Relaxed surfaces of Tl6ZrCd (P4/mmm)

Miller indices refer to the conventional cell with roughly a = 4.7 Å, c = 9.4 Å. A slab's termination, or an adsorbate's site, needn't be the most stable one. Unless it was free, the lattice is the bulk crystal's, which may come from another functional.

A (001) slab (4 Cd, 24 Tl and 4 Zr atoms), relaxed in r2SCAN:
32
Lattice="6.6414 0 0 0 6.6414 0 0 0 34.329" pbc="T T F"
Tl 3.321 0 7.696
Tl 0 0 8.033
Tl 1.686 1.706 10.186
Tl 4.956 1.706 10.186
Tl 1.686 4.936 10.186
Tl 4.956 4.936 10.186
Cd 3.321 0 12.268
Cd 0 3.321 12.296
Zr 0 0 12.394
Zr 3.321 3.321 12.356
Tl 1.661 1.657 14.482
Tl 4.981 1.657 14.482
Tl 1.661 4.984 14.482
Tl 4.981 4.984 14.482
Tl 3.321 3.321 17.139
Tl 0 0 17.19
Tl 3.321 0 17.163
Tl 0 3.321 17.166
Tl 1.66 1.664 19.847
Tl 4.981 1.664 19.847
Tl 1.66 4.978 19.847
Tl 4.981 4.978 19.847
Zr 3.321 3.321 21.935
Zr 0 0 21.973
Cd 3.321 0 22.033
Cd 0 3.321 22.061
Tl 1.635 1.615 24.144
Tl 5.007 1.615 24.144
Tl 1.635 5.026 24.144
Tl 5.007 5.026 24.144
Tl 3.321 3.321 26.296
Tl 0 3.321 26.633

A (001) slab (2 Cd, 12 Tl and 2 Zr atoms), relaxed in r2SCAN with the first 6 atoms held:
16
Lattice="4.6962 0 0 0 4.6962 0 0 0 31.6478" pbc="T T F"
Tl 0 0 14.483
Tl 2.348 2.348 14.483
Tl 2.348 0 17.165
Tl 0 2.348 17.165
Zr 0 0 19.316
Cd 2.348 2.348 19.316
Tl 2.348 0 7.529
Tl 0 2.348 7.529
Zr 0 0 9.666
Cd 2.348 2.348 9.662
Tl 2.348 0 11.79
Tl 0 2.348 11.79
Tl 2.348 0 21.452
Tl 0 2.348 21.452
Tl 0 0 23.753
Tl 2.348 2.348 24.211

A (113) slab (10 Cd, 60 Tl and 10 Zr atoms), relaxed in r2SCAN:
80
Lattice="6.6414 0 0 0 27.7595 0 0 0 26.5611" pbc="T T F"
Tl 3.321 0.57 7.334
Tl 0 0.716 7.819
Tl 1.667 3.422 8.359
Tl 4.974 3.422 8.359
Tl 1.712 17.243 8.399
Tl 4.93 17.243 8.399
Cd 3.321 19.822 8.602
Cd 0 5.898 8.802
Tl 1.655 22.364 8.972
Tl 4.987 22.364 8.972
Tl 1.664 8.489 9.122
Tl 4.977 8.489 9.122
Zr 0 19.6 9.061
Zr 3.321 5.777 9.234
Tl 0 25.299 9.542
Tl 3.321 11.48 9.647
Tl 0 12.037 9.767
Tl 3.321 25.895 9.773
Tl 1.683 14.658 10.473
Tl 4.959 14.658 10.473
Tl 1.68 0.909 10.58
Tl 4.961 0.909 10.58
Cd 0 17.238 11.118
Cd 3.321 3.473 11.209
Zr 3.321 17.176 11.205
Zr 0 3.427 11.337
Tl 1.725 19.896 11.473
Tl 4.916 19.896 11.473
Tl 1.607 6.135 11.656
Tl 5.035 6.135 11.656
Tl 3.321 23.071 11.807
Tl 0 9.339 11.913
Tl 0 22.927 12.104
Tl 3.321 9.167 12.259
Tl 1.646 26.083 12.614
Tl 4.995 26.083 12.614
Tl 1.656 12.242 12.736
Tl 4.986 12.242 12.736
Cd 0 0.981 13.281
Zr 3.321 0.981 13.281
Zr 0 14.861 13.281
Cd 3.321 14.861 13.281
Tl 1.656 17.48 13.825
Tl 4.986 17.48 13.825
Tl 1.646 3.639 13.947
Tl 4.995 3.639 13.947
Tl 3.321 20.555 14.302
Tl 0 6.795 14.457
Tl 0 20.383 14.648
Tl 3.321 6.651 14.754
Tl 1.607 23.587 14.906
Tl 5.035 23.587 14.906
Tl 1.725 9.826 15.088
Tl 4.916 9.826 15.088
Zr 0 26.295 15.224
Cd 0 12.484 15.443
Zr 3.321 12.546 15.356
Cd 3.321 26.249 15.353
Tl 1.68 1.054 15.981
Tl 4.961 1.054 15.981
Tl 1.683 15.064 16.088
Tl 4.959 15.064 16.088
Tl 3.321 3.827 16.788
Tl 0 17.685 16.794
Tl 3.321 18.242 16.914
Tl 0 4.423 17.019
Zr 3.321 23.945 17.327
Tl 1.664 21.233 17.439
Tl 4.977 21.233 17.439
Zr 0 10.122 17.5
Tl 1.655 7.358 17.589
Tl 4.987 7.358 17.589
Cd 0 23.825 17.759
Cd 3.321 9.9 17.959
Tl 1.712 12.479 18.162
Tl 4.93 12.479 18.162
Tl 1.667 26.3 18.202
Tl 4.974 26.3 18.202
Tl 0 1.246 18.742
Tl 3.321 1.393 19.227

A (112) slab (4 Cd, 24 Tl and 4 Zr atoms), relaxed in r2SCAN:
32
Lattice="6.6414 0 0 0 11.7265 0 0 0 23.5107" pbc="T T F"
Tl 3.321 7.911 7.52
Tl 0 8.775 7.54
Tl 1.662 4.876 7.567
Tl 4.979 4.876 7.567
Cd 0 2.278 7.714
Tl 1.683 11.474 7.725
Tl 4.959 11.474 7.725
Zr 3.321 2.239 8.155
Tl 0 6.338 10.015
Tl 1.682 9.366 10.34
Tl 4.96 9.366 10.34
Cd 3.321 0.316 10.495
Tl 1.608 3.004 10.475
Tl 5.033 3.004 10.475
Tl 3.321 6.13 10.464
Zr 0 0.29 10.595
Zr 3.321 9.998 12.916
Tl 0 4.158 13.047
Tl 1.712 7.284 13.036
Tl 4.929 7.284 13.036
Cd 0 9.972 13.015
Tl 1.639 0.922 13.17
Tl 5.002 0.922 13.17
Tl 3.321 3.95 13.496
Zr 0 8.049 15.356
Cd 3.321 8.01 15.797
Tl 1.638 10.541 15.786
Tl 5.004 10.541 15.786
Tl 1.659 5.412 15.944
Tl 4.983 5.412 15.944
Tl 3.321 1.513 15.97
Tl 0 2.377 15.99

A (102) slab (8 Cd, 48 Tl and 8 Zr atoms), relaxed in r2SCAN:
64
Lattice="9.3924 0 0 0 13.4766 0 0 0 28.4711" pbc="T T F"
Tl 2.348 11.916 7.36
Tl 2.348 8.65 7.47
Cd 2.348 1.344 7.958
Tl 7.044 13.07 7.991
Tl 0.178 3.354 9.061
Tl 4.518 3.354 9.061
Tl 4.863 7.538 9.326
Tl 9.225 7.538 9.326
Tl 4.699 10.741 9.281
Tl 9.389 10.741 9.281
Zr 0.098 0.22 9.711
Zr 4.598 0.22 9.711
Tl 7.044 1.851 10.543
Tl 2.348 5.505 10.479
Tl 7.044 5.294 10.586
Tl 2.348 8.972 10.996
Cd 2.348 12.013 10.962
Cd 7.044 12.131 11.019
Tl 7.044 9.121 11.061
Tl 2.348 1.756 11.157
Tl 0.082 3.874 12.537
Tl 4.615 3.874 12.537
Tl 4.701 7.254 12.617
Tl 9.387 7.254 12.617
Tl 4.71 0.098 12.693
Tl 9.378 0.098 12.693
Zr 0.014 10.371 12.678
Zr 4.682 10.371 12.678
Tl 7.044 2.03 14.02
Cd 2.348 8.774 14.218
Tl 2.348 11.848 14.184
Tl 7.044 11.819 14.196
Tl 2.348 5.7 14.275
Tl 7.044 5.671 14.287
Cd 7.044 8.745 14.254
Tl 2.348 2.013 14.451
Tl 0.014 3.945 15.778
Tl 4.682 3.945 15.778
Zr 4.71 7.148 15.793
Zr 9.378 7.148 15.793
Tl 4.778 0.169 15.934
Tl 9.311 0.169 15.934
Tl 0.005 10.266 15.854
Tl 4.691 10.266 15.854
Tl 7.044 2.286 17.314
Tl 2.348 8.398 17.411
Cd 2.348 5.388 17.452
Cd 7.044 5.506 17.51
Tl 7.044 8.547 17.475
Tl 2.348 2.191 17.928
Tl 2.348 12.225 17.885
Tl 7.044 12.014 17.992
Zr 4.794 3.822 18.76
Zr 9.295 3.822 18.76
Tl 0.167 9.981 19.145
Tl 4.529 9.981 19.145
Tl 0.003 6.778 19.19
Tl 4.693 6.778 19.19
Tl 4.875 0.689 19.41
Tl 9.214 0.689 19.41
Cd 7.044 2.698 20.513
Tl 2.348 4.449 20.48
Tl 7.044 8.869 21.001
Tl 7.044 5.603 21.111
